Relaxed structures from a DFT study of Si2Cl6 adsorbed on fluorinated monoclinic ZrO2(-111), with 18.0 F per nm²

They can include metastable forms and reference structures, such as a clean host or a free molecule. Learned potentials proposed many of the starting structures, and made any amorphous part.

A slab (Cl6F48O48Si2Zr36), relaxed in r2SCAN+rVV10 with the first 48 atoms held:
140
Lattice="11.9703 0 0 -4.9808 11.1149 0 0 0 32" pbc="T T F"
F 9.416 1.998 5.005
F 3.769 5.708 5.004
F -1.879 9.416 5
F 6.556 1.361 5.582
F 0.907 5.067 5.582
F 7.224 8.771 5.582
F 2.499 2.95 5.812
F 8.819 6.657 5.812
F 3.168 10.36 5.813
F -0.054 2.424 5.918
F 6.268 6.127 5.92
F 0.618 9.832 5.919
F 1.662 0.015 6.116
F 7.983 3.722 6.116
F 2.332 7.427 6.116
F 10.669 0.321 6.457
F 5.018 4.027 6.457
F -0.633 7.733 6.457
Zr 9.733 2.516 6.792
Zr 4.082 6.221 6.792
Zr -1.568 9.925 6.79
O 4.276 0.652 6.855
O -1.375 4.358 6.854
O 4.945 8.062 6.856
Zr 6.382 0.217 7.083
Zr 0.731 3.923 7.081
Zr 7.05 7.628 7.082
Zr 3.832 2.529 7.253
Zr -1.818 6.235 7.253
Zr 4.502 9.94 7.253
F 8.421 0.907 7.529
F 2.77 4.612 7.528
F -2.88 8.319 7.529
Zr 0.495 0.382 7.725
Zr 6.815 4.087 7.724
Zr 1.165 7.793 7.724
F 1.828 2.098 7.913
F 8.149 5.802 7.914
F 2.499 9.507 7.915
O 5.924 2.207 7.965
O 0.273 5.912 7.965
O 6.593 9.617 7.966
O -0.662 2.122 8.224
O 5.658 5.827 8.225
O 0.008 9.533 8.225
O 8.57 3.279 8.473
O 2.92 6.984 8.473
O -2.73 10.69 8.473
O 3.851 2.963 9.2
O -1.799 6.672 9.198
O 4.521 10.374 9.2
O 6.657 0.242 9.516
O 1.006 3.946 9.513
O 7.324 7.652 9.512
O 0.224 0.29 9.839
O 6.544 3.993 9.84
O 0.893 7.699 9.839
Zr 5.558 2.021 10.127
Zr -0.093 5.725 10.125
Zr 6.227 9.429 10.126
O 4.253 0.462 10.312
Zr -0.284 2.363 10.335
O -1.399 4.167 10.305
Zr 6.035 6.067 10.337
O 4.922 7.871 10.314
Zr 0.386 9.772 10.339
Zr 8.607 3.541 10.542
Zr 2.956 7.244 10.545
Zr -2.694 10.95 10.544
O 9.72 1.737 10.564
O 4.07 5.441 10.564
O -1.579 9.147 10.566
Zr -2.882 7.59 10.749
Zr 8.42 0.176 10.753
Zr 2.769 3.883 10.752
O 1.777 1.907 11.037
O 8.096 5.616 11.032
O 2.448 9.316 11.036
O 7.321 1.958 11.374
O 1.669 5.662 11.366
O -3.981 9.37 11.366
O 4.479 2.937 11.685
O -1.177 6.639 11.682
O 5.146 10.341 11.686
O -0.254 2.625 12.402
O 6.062 6.317 12.408
O 0.414 10.026 12.408
O 8.996 3.8 12.649
O 2.669 0.087 12.659
O 3.336 7.49 12.66
O 2.4 3.692 12.904
O -3.252 7.401 12.903
O 3.066 11.095 12.903
F 0.18 0.099 12.97
F 6.506 3.801 12.975
F 0.848 7.508 12.961
Zr 1.512 1.817 13.148
Zr 7.831 5.526 13.144
Zr 2.179 9.223 13.149
F -0.098 4.981 13.347
F 5.549 1.275 13.355
F 6.224 8.68 13.356
Zr 4.496 3.364 13.63
Zr -1.156 7.069 13.625
Zr 5.165 10.769 13.629
Zr 7.595 1.965 13.793
Zr 1.942 5.676 13.803
Zr -3.708 9.381 13.81
O 9.7 1.539 13.976
O 4.051 5.242 14.022
O -1.601 8.948 14.018
Zr -1.414 3.379 14.084
Zr 4.906 7.085 14.104
Zr -0.745 10.791 14.103
F 3.297 1.879 14.435
F -2.352 5.583 14.425
F 3.97 9.281 14.432
F 0.326 2.165 14.75
F 6.668 5.881 14.761
F 1.009 9.581 14.761
F 8.415 3.444 14.963
F 2.745 7.163 14.974
F -2.904 10.87 14.975
F 5.842 2.936 15.066
F 0.201 6.641 15.052
F 6.517 10.339 15.062
F 7.424 0.806 15.284
F 1.78 4.516 15.295
F 8.1 8.222 15.299
F 4.566 0.2 15.886
F -1.029 3.962 15.854
F 5.234 7.602 15.889
Cl 9.719 1.448 17.377
Cl 8.623 5.166 17.699
Cl 0.915 2.354 17.946
Cl -0.156 5.999 18.185
Si -1 2.51 18.606
Si -1.663 4.772 18.777
Cl 10.852 1.662 20.452
Cl -2.072 5.158 20.733

A slab (Cl6F48O48Si2Zr36), relaxed in r2SCAN+rVV10 with the first 48 atoms held:
140
Lattice="11.9703 0 0 -4.9808 11.1149 0 0 0 32" pbc="T T F"
F 9.416 1.998 5.005
F 3.769 5.708 5.004
F -1.879 9.416 5
F 6.556 1.361 5.582
F 0.907 5.067 5.582
F 7.224 8.771 5.582
F 2.499 2.95 5.812
F 8.819 6.657 5.812
F 3.168 10.36 5.813
F -0.054 2.424 5.918
F 6.268 6.127 5.92
F 0.618 9.832 5.919
F 1.662 0.015 6.116
F 7.983 3.722 6.116
F 2.332 7.427 6.116
F 10.669 0.321 6.457
F 5.018 4.027 6.457
F -0.633 7.733 6.457
Zr 9.733 2.516 6.792
Zr 4.082 6.221 6.792
Zr -1.568 9.925 6.79
O 4.276 0.652 6.855
O -1.375 4.358 6.854
O 4.945 8.062 6.856
Zr 6.382 0.217 7.083
Zr 0.731 3.923 7.081
Zr 7.05 7.628 7.082
Zr 3.832 2.529 7.253
Zr -1.818 6.235 7.253
Zr 4.502 9.94 7.253
F 8.421 0.907 7.529
F 2.77 4.612 7.528
F -2.88 8.319 7.529
Zr 0.495 0.382 7.725
Zr 6.815 4.087 7.724
Zr 1.165 7.793 7.724
F 1.828 2.098 7.913
F 8.149 5.802 7.914
F 2.499 9.507 7.915
O 5.924 2.207 7.965
O 0.273 5.912 7.965
O 6.593 9.617 7.966
O -0.662 2.122 8.224
O 5.658 5.827 8.225
O 0.008 9.533 8.225
O 8.57 3.279 8.473
O 2.92 6.984 8.473
O -2.73 10.69 8.473
O 3.85 2.963 9.2
O -1.798 6.671 9.198
O 4.521 10.374 9.201
O 6.657 0.242 9.517
O 1.005 3.946 9.513
O 7.324 7.652 9.511
O 0.223 0.289 9.84
O 6.544 3.992 9.84
O 0.893 7.698 9.839
Zr 5.556 2.02 10.127
Zr -0.092 5.724 10.126
Zr 6.227 9.429 10.127
O 4.253 0.462 10.314
Zr -0.284 2.362 10.337
O -1.4 4.167 10.306
Zr 6.034 6.067 10.335
O 4.921 7.871 10.313
Zr 0.387 9.771 10.339
Zr 8.608 3.541 10.543
Zr 2.955 7.245 10.545
Zr -2.694 10.951 10.544
O 9.721 1.736 10.566
O 4.069 5.441 10.561
O -1.579 9.147 10.565
Zr -2.88 7.588 10.747
Zr 8.42 0.175 10.753
Zr 2.768 3.883 10.752
O 1.78 1.908 11.036
O 8.096 5.615 11.029
O 2.448 9.315 11.036
O 7.321 1.958 11.374
O 1.669 5.663 11.368
O -3.98 9.368 11.366
O 4.478 2.939 11.683
O -1.174 6.638 11.681
O 5.144 10.34 11.689
O -0.249 2.633 12.403
O 6.057 6.311 12.405
O 0.417 10.026 12.408
O 2.665 0.082 12.659
O 8.985 3.799 12.656
O 3.337 7.491 12.659
O 2.4 3.694 12.907
O -3.251 7.397 12.896
O 3.066 11.093 12.903
F 0.178 0.107 12.951
F 6.503 3.8 12.977
F 0.849 7.504 12.973
Zr 1.51 1.819 13.146
Zr 7.828 5.527 13.14
Zr 2.181 9.223 13.151
F 5.548 1.278 13.35
F 6.224 8.671 13.342
F -0.101 4.984 13.357
Zr 4.495 3.365 13.629
Zr -1.159 7.064 13.627
Zr 5.171 10.77 13.63
Zr 7.596 1.968 13.782
Zr 1.942 5.677 13.806
Zr -3.703 9.38 13.795
O 9.7 1.539 13.964
O 4.047 5.244 14.027
O -1.594 8.946 14.008
Zr -1.416 3.383 14.097
Zr 4.906 7.086 14.101
Zr -0.742 10.791 14.101
F 3.299 1.874 14.426
F -2.359 5.58 14.432
F 3.977 9.282 14.432
F 0.324 2.156 14.754
F 6.665 5.882 14.758
F 1.012 9.582 14.762
F 8.415 3.428 14.98
F 2.741 7.168 14.974
F 6.564 10.316 15.029
F -2.888 10.856 14.975
F 5.832 2.939 15.068
F 0.184 6.643 15.068
F 7.412 0.813 15.275
F 1.768 4.519 15.297
F 8.121 8.206 15.283
F 4.573 0.204 15.883
F -1.066 3.918 15.874
F 5.238 7.608 15.886
Cl 9.852 0.842 17.17
Cl 2.208 1.848 17.488
Cl 7.064 9.64 18.14
Si 11.167 0.281 18.644
Si 0.82 1.927 18.972
Cl -0.052 3.756 19.027
Cl 10.099 0.066 20.36
Cl 1.735 1.54 20.747

A slab (Cl6F48O48Si2Zr36), relaxed in r2SCAN+rVV10 with the first 48 atoms held:
140
Lattice="11.9703 0 0 -4.9808 11.1149 0 0 0 32" pbc="T T F"
F 9.416 1.998 5.005
F 3.769 5.708 5.004
F -1.879 9.416 5
F 6.556 1.361 5.582
F 0.907 5.067 5.582
F 7.224 8.771 5.582
F 2.499 2.95 5.812
F 8.819 6.657 5.812
F 3.168 10.36 5.813
F -0.054 2.424 5.918
F 6.268 6.127 5.92
F 0.618 9.832 5.919
F 1.662 0.015 6.116
F 7.983 3.722 6.116
F 2.332 7.427 6.116
F 10.669 0.321 6.457
F 5.018 4.027 6.457
F -0.633 7.733 6.457
Zr 9.733 2.516 6.792
Zr 4.082 6.221 6.792
Zr -1.568 9.925 6.79
O 4.276 0.652 6.855
O -1.375 4.358 6.854
O 4.945 8.062 6.856
Zr 6.382 0.217 7.083
Zr 0.731 3.923 7.081
Zr 7.05 7.628 7.082
Zr 3.832 2.529 7.253
Zr -1.818 6.235 7.253
Zr 4.502 9.94 7.253
F 8.421 0.907 7.529
F 2.77 4.612 7.528
F -2.88 8.319 7.529
Zr 0.495 0.382 7.725
Zr 6.815 4.087 7.724
Zr 1.165 7.793 7.724
F 1.828 2.098 7.913
F 8.149 5.802 7.914
F 2.499 9.507 7.915
O 5.924 2.207 7.965
O 0.273 5.912 7.965
O 6.593 9.617 7.966
O -0.662 2.122 8.224
O 5.658 5.827 8.225
O 0.008 9.533 8.225
O 8.57 3.279 8.473
O 2.92 6.984 8.473
O -2.73 10.69 8.473
O 3.851 2.964 9.2
O -1.799 6.668 9.2
O 4.521 10.377 9.198
O 6.655 0.242 9.511
O 1.007 3.947 9.516
O 7.326 7.65 9.513
O 0.223 0.288 9.839
O 6.543 3.994 9.839
O 0.894 7.697 9.84
Zr 5.558 2.019 10.125
Zr -0.093 5.725 10.127
Zr 6.227 9.43 10.126
O 4.252 0.461 10.313
Zr -0.284 2.361 10.339
O -1.398 4.166 10.312
Zr 6.035 6.067 10.334
O 4.921 7.871 10.304
Zr 0.384 9.772 10.337
Zr 8.607 3.54 10.545
Zr 2.957 7.247 10.542
Zr -2.695 10.949 10.544
O 9.721 1.737 10.565
O 4.07 5.441 10.564
O -1.58 9.145 10.563
Zr 8.418 0.179 10.749
Zr 2.77 3.881 10.753
Zr -2.882 7.588 10.752
O 1.778 1.905 11.036
O 8.098 5.612 11.037
O 2.445 9.321 11.032
O 7.32 1.959 11.365
O 1.672 5.663 11.374
O -3.981 9.367 11.366
O 4.477 2.931 11.686
O -1.171 6.642 11.684
O 5.143 10.344 11.682
O -0.256 2.614 12.408
O 6.067 6.331 12.402
O 0.412 10.022 12.408
O 3.347 7.508 12.649
O 2.667 0.079 12.659
O 8.99 3.791 12.659
O 2.395 3.683 12.902
O -3.25 7.397 12.905
O 3.068 11.105 12.903
F 0.179 0.096 12.962
F 6.5 3.803 12.967
F 0.857 7.505 12.974
Zr 1.509 1.811 13.149
Zr 7.833 5.521 13.148
Zr 2.181 9.231 13.145
F 6.222 8.687 13.348
F 5.554 1.269 13.354
F -0.102 4.979 13.353
Zr 4.496 3.358 13.628
Zr -1.153 7.068 13.629
Zr 5.164 10.772 13.626
Zr 7.592 1.97 13.811
Zr 1.943 5.668 13.793
Zr -3.708 9.379 13.805
O 9.7 1.536 14.022
O 4.048 5.243 13.97
O -1.6 8.945 14.023
Zr -1.414 3.379 14.103
Zr 4.906 7.083 14.082
Zr -0.744 10.789 14.103
F 3.301 1.871 14.432
F -2.353 5.584 14.434
F 3.968 9.287 14.428
F 6.643 5.865 14.748
F 0.34 2.17 14.761
F 1.017 9.583 14.761
F 8.398 3.46 14.975
F 2.766 7.146 14.963
F -2.906 10.867 14.975
F 5.851 2.927 15.059
F 0.195 6.638 15.064
F 6.52 10.346 15.054
F 7.429 0.808 15.299
F 1.774 4.507 15.283
F 8.099 8.22 15.296
F 4.566 0.191 15.887
F -1.083 3.906 15.884
F 5.293 7.658 15.855
Cl 4.099 5.099 17.339
Cl 3.004 8.796 17.762
Cl 7.273 5.978 17.903
Cl 6.203 9.624 18.206
Si 5.365 6.128 18.583
Si 4.707 8.386 18.803
Cl 5.258 5.234 20.407
Cl 4.333 8.734 20.774

A slab (Cl6F48O48Si2Zr36), relaxed in r2SCAN+rVV10 with the first 48 atoms held:
140
Lattice="11.9703 0 0 -4.9808 11.1149 0 0 0 32" pbc="T T F"
F 9.416 1.998 5.005
F 3.769 5.708 5.004
F -1.879 9.416 5
F 6.556 1.361 5.582
F 0.907 5.067 5.582
F 7.224 8.771 5.582
F 2.499 2.95 5.812
F 8.819 6.657 5.812
F 3.168 10.36 5.813
F -0.054 2.424 5.918
F 6.268 6.127 5.92
F 0.618 9.832 5.919
F 1.662 0.015 6.116
F 7.983 3.722 6.116
F 2.332 7.427 6.116
F 10.669 0.321 6.457
F 5.018 4.027 6.457
F -0.633 7.733 6.457
Zr 9.733 2.516 6.792
Zr 4.082 6.221 6.792
Zr -1.568 9.925 6.79
O 4.276 0.652 6.855
O -1.375 4.358 6.854
O 4.945 8.062 6.856
Zr 6.382 0.217 7.083
Zr 0.731 3.923 7.081
Zr 7.05 7.628 7.082
Zr 3.832 2.529 7.253
Zr -1.818 6.235 7.253
Zr 4.502 9.94 7.253
F 8.421 0.907 7.529
F 2.77 4.612 7.528
F -2.88 8.319 7.529
Zr 0.495 0.382 7.725
Zr 6.815 4.087 7.724
Zr 1.165 7.793 7.724
F 1.828 2.098 7.913
F 8.149 5.802 7.914
F 2.499 9.507 7.915
O 5.924 2.207 7.965
O 0.273 5.912 7.965
O 6.593 9.617 7.966
O -0.662 2.122 8.224
O 5.658 5.827 8.225
O 0.008 9.533 8.225
O 8.57 3.279 8.473
O 2.92 6.984 8.473
O -2.73 10.69 8.473
O 3.851 2.964 9.199
O -1.8 6.669 9.2
O 4.521 10.375 9.199
O 6.655 0.242 9.511
O 1.006 3.946 9.515
O 7.325 7.65 9.514
O 0.223 0.288 9.839
O 6.544 3.995 9.839
O 0.894 7.698 9.839
Zr 5.558 2.019 10.125
Zr -0.093 5.725 10.127
Zr 6.227 9.43 10.127
O 4.251 0.461 10.31
Zr -0.283 2.362 10.338
O -1.397 4.167 10.314
Zr 6.037 6.067 10.336
O 4.921 7.871 10.313
Zr 0.384 9.773 10.334
Zr 8.607 3.542 10.544
Zr 2.957 7.244 10.544
Zr -2.695 10.949 10.544
O 9.721 1.738 10.563
O 4.071 5.441 10.564
O -1.58 9.145 10.562
Zr 8.421 0.182 10.748
Zr 2.77 3.88 10.751
Zr -2.881 7.588 10.753
O 1.777 1.904 11.034
O 8.1 5.612 11.038
O 2.447 9.32 11.03
O 7.32 1.961 11.365
O 1.671 5.662 11.371
O -3.98 9.367 11.366
O 4.478 2.929 11.683
O -1.17 6.643 11.685
O 5.145 10.348 11.683
O -0.257 2.612 12.408
O 6.072 6.332 12.405
O 0.409 10.026 12.403
O 2.667 0.081 12.659
O 8.987 3.787 12.661
O 3.331 7.498 12.659
O 2.396 3.682 12.897
O -3.248 7.396 12.908
O 3.068 11.11 12.9
F 0.181 0.092 12.974
F 6.499 3.804 12.968
F 0.855 7.508 12.977
Zr 1.509 1.812 13.148
Zr 2.178 9.236 13.136
Zr 7.832 5.521 13.151
F 6.226 8.689 13.346
F 5.555 1.271 13.357
F -0.098 4.978 13.351
Zr 4.494 3.355 13.627
Zr -1.15 7.067 13.629
Zr 5.164 10.773 13.629
Zr 7.596 1.974 13.804
Zr 1.952 5.669 13.792
Zr -3.708 9.377 13.809
O 9.701 1.538 14.023
O 4.056 5.24 13.96
O -1.597 8.945 14.023
Zr -1.411 3.381 14.104
Zr 4.908 7.085 14.088
Zr -0.746 10.79 14.103
F 3.298 1.869 14.433
F -2.348 5.58 14.432
F 3.963 9.281 14.407
F 0.34 2.169 14.761
F 6.654 5.871 14.759
F 1.018 9.588 14.756
F 8.4 3.46 14.977
F 2.786 7.119 14.995
F -2.905 10.864 14.977
F 5.849 2.933 15.062
F 0.199 6.634 15.064
F 6.508 10.341 15.067
F 7.43 0.814 15.295
F 1.784 4.492 15.27
F 8.103 8.221 15.303
F 5.294 7.688 15.84
F 4.566 0.191 15.888
F -1.075 3.91 15.885
Cl 4.521 4.991 17.286
Cl 3.089 9.448 17.483
Cl 1.44 5.921 18.147
Si 3.401 6.022 18.659
Cl 6.018 8.52 18.813
Si 4.005 8.278 18.878
Cl 3.701 5.123 20.457
Cl 3.314 8.849 20.706
